Relaxed point defects in IrIn3 (Pnma)

Each is one defect in a periodic cell, named by the atoms that it adds and removes. Nearby atoms may have rearranged, and its site needn't be the most stable one. Unless it was free, the lattice is the bulk crystal's, which may come from another functional.

One interstitial H atom (HIn24Ir8), relaxed in r2SCAN with the lattice free:
33
Lattice="-7.5564 0 -5.3112 7.5822 0 -5.3484 -0.0129 -8.3517 5.3298" pbc="T T T"
In 0.095 -2.095 -8.362
In -2.51 -0.47 -7.219
In 1.275 -3.735 -6.009
In 1.275 -0.455 -6.009
Ir -0.961 -2.095 -5.615
Ir 0.957 -6.262 -4.951
In 3.951 -2.095 -4.888
In -3.707 -2.095 -4.819
In -1.257 -7.895 -4.542
In -1.28 -4.637 -4.544
H 1.787 -2.095 -3.672
In 2.51 -7.925 -3.362
In 2.506 -4.707 -3.314
In -5.059 -4.617 -3.343
Ir 4.744 -6.269 -2.955
In -0.212 -2.095 -2.977
Ir -2.825 -6.273 -2.936
Ir 2.779 -2.095 -2.404
In -0.079 -6.267 -2.178
Ir -4.735 -2.095 -2.237
In 5.046 -3.721 -1.908
In -2.543 -3.776 -1.838
In -2.543 -0.415 -1.838
In 1.286 -3.727 -0.682
In 1.286 -0.463 -0.682
In -3.859 -6.279 -0.364
In 3.711 -6.263 -0.382
Ir -0.925 -2.095 -0.267
Ir 0.944 -6.28 0.379
In -1.293 -7.905 0.785
In -1.27 -4.647 0.788
In 2.493 -7.835 2.016
In -0.092 -6.275 3.151
